Relaxed surfaces of SrCa2Al6C6 (P-3m1)

Miller indices refer to the conventional cell with roughly a = 3.5 Å, c = 19.1 Å. A slab's termination, or an adsorbate's site, needn't be the most stable one. Unless it was free, the lattice is the bulk crystal's, which may come from another functional.

A (0001) slab (12 Al, 12 C, 4 Ca and 2 Sr atoms), relaxed in r2SCAN:
30
Lattice="3.4797 0 0 0 6.0271 0 0 0 34.4818" pbc="T T F"
Sr 0 0.113 7.964
C 1.74 5.072 9.639
C 0 1.951 9.784
Al 0 3.93 10.009
Al 1.74 1.079 10.202
Al 1.74 5.011 11.799
Al 0 2.02 11.873
C 0 4.024 12.295
C 1.74 0.999 12.355
Ca 1.74 3.021 14.123
Ca 0 6.019 14.108
C 0 2.01 15.928
C 1.74 5.021 15.93
Al 1.74 1.004 16.397
Al 0 4.018 16.401
Al 0 2.01 18.085
Al 1.74 5.023 18.081
C 1.74 1.003 18.554
C 0 4.02 18.552
Ca 1.74 3.022 20.374
Ca 0 6.02 20.359
C 0 2.015 22.126
C 1.74 5.016 22.187
Al 1.74 0.993 22.609
Al 0 4.03 22.683
Al 0 1.934 24.28
Al 1.74 5.111 24.472
C 1.74 1.063 24.698
C 0 3.969 24.843
Sr 1.74 2.901 26.518

A (0001) slab with H added as an adsorbate (24 Al, 24 C, 8 Ca, 1 H and 4 Sr atoms), relaxed in r2SCAN with the first 30 atoms held:
61
Lattice="3.4797 6.0271 0 -3.4797 6.0271 0 0 0 34.4818" pbc="T T F"
Sr 0 0.113 6.714
Sr 0 6.14 6.714
C -1.74 5.072 8.389
C 1.74 5.072 8.389
C 0 1.951 8.534
C 0 7.978 8.534
Al 0 3.93 8.759
Al 0 9.957 8.759
Al -1.74 7.106 8.952
Al 1.74 7.106 8.952
Al -1.74 5.011 10.549
Al 1.74 5.011 10.549
Al 0 2.02 10.623
Al 0 8.048 10.623
C 0 4.024 11.045
C 0 10.051 11.045
C -1.74 7.026 11.105
C 1.74 7.026 11.105
Ca -1.74 3.021 12.873
Ca 1.74 3.021 12.873
Ca 0 6.019 12.858
Ca 0 12.046 12.858
C 0 2.01 14.678
C -1.74 5.021 14.68
C 1.74 5.021 14.68
C 0 8.037 14.678
Al -1.74 7.031 15.147
Al 1.74 7.031 15.147
Al 0 4.018 15.151
Al 0 10.045 15.151
Al -0.001 2.009 16.824
Al -1.74 5.022 16.822
Al 1.74 5.022 16.82
Al 0.001 8.036 16.824
C -0.001 4.018 17.317
C -1.74 7.031 17.315
C 1.74 7.031 17.319
C 0.001 10.045 17.317
Ca -1.739 3.023 19.111
Ca 1.739 3.016 19.087
Ca 0.005 6.021 19.082
Ca 3.475 6.022 19.082
C 0.024 2.008 20.92
C 1.74 5.038 20.925
C -0.024 8.036 20.919
C -1.74 5.007 20.957
Al -1.74 7.002 21.339
Al 0.034 4.029 21.407
Al 1.74 7.034 21.364
Al -0.034 10.056 21.407
Al -0.027 1.987 23.045
Al 0.027 8.015 23.044
Al -1.741 5.011 23.102
Al 1.739 5.144 23.178
C -1.74 7.102 23.497
C 1.739 7.113 23.464
C 0.006 4.003 23.573
C -0.006 10.03 23.573
H -1.736 6.645 24.509
Sr 1.738 3.153 25.342
Sr 1.74 8.934 25.347

A (0001) slab with H added as an adsorbate (24 Al, 24 C, 8 Ca, 1 H and 4 Sr atoms), relaxed in r2SCAN with the first 30 atoms held:
61
Lattice="3.4797 6.0271 0 -3.4797 6.0271 0 0 0 34.4818" pbc="T T F"
Sr 0 0.113 6.714
Sr 0 6.14 6.714
C -1.74 5.072 8.389
C 1.74 5.072 8.389
C 0 1.951 8.534
C 0 7.978 8.534
Al 0 3.93 8.759
Al 0 9.957 8.759
Al -1.74 7.106 8.952
Al 1.74 7.106 8.952
Al -1.74 5.011 10.549
Al 1.74 5.011 10.549
Al 0 2.02 10.623
Al 0 8.048 10.623
C 0 4.024 11.045
C 0 10.051 11.045
C -1.74 7.026 11.105
C 1.74 7.026 11.105
Ca -1.74 3.021 12.873
Ca 1.74 3.021 12.873
Ca 0 6.019 12.858
Ca 0 12.046 12.858
C 0 2.01 14.678
C -1.74 5.021 14.68
C 1.74 5.021 14.68
C 0 8.037 14.678
Al -1.74 7.031 15.147
Al 1.74 7.031 15.147
Al 0 4.018 15.151
Al 0 10.045 15.151
Al 0 2.009 16.84
Al -1.74 5.022 16.836
Al 1.74 5.022 16.836
Al 0 8.036 16.84
C 0 4.018 17.297
C -1.74 7.03 17.297
C 1.74 7.03 17.297
C 0 10.045 17.297
Ca -1.74 3.022 19.141
Ca 1.74 3.022 19.141
Ca 0 6.019 19.123
Ca 0 12.046 19.127
C 0 2.011 20.882
C -1.739 5.016 20.915
C 1.739 5.016 20.914
C 0 8.045 20.886
Al -1.734 7.012 21.388
Al 1.733 7.012 21.388
Al 0 4.038 21.458
Al 0 10.068 21.462
Al 0 1.946 23.047
Al 0 7.986 23.075
Al -1.742 5.096 23.262
Al 1.742 5.096 23.262
C -1.74 7.082 23.456
C 1.739 7.082 23.456
C 0 3.972 23.571
C 0 10.011 23.591
Sr -1.793 8.9 25.394
Sr 1.793 8.901 25.393
H 0 2.811 27.062
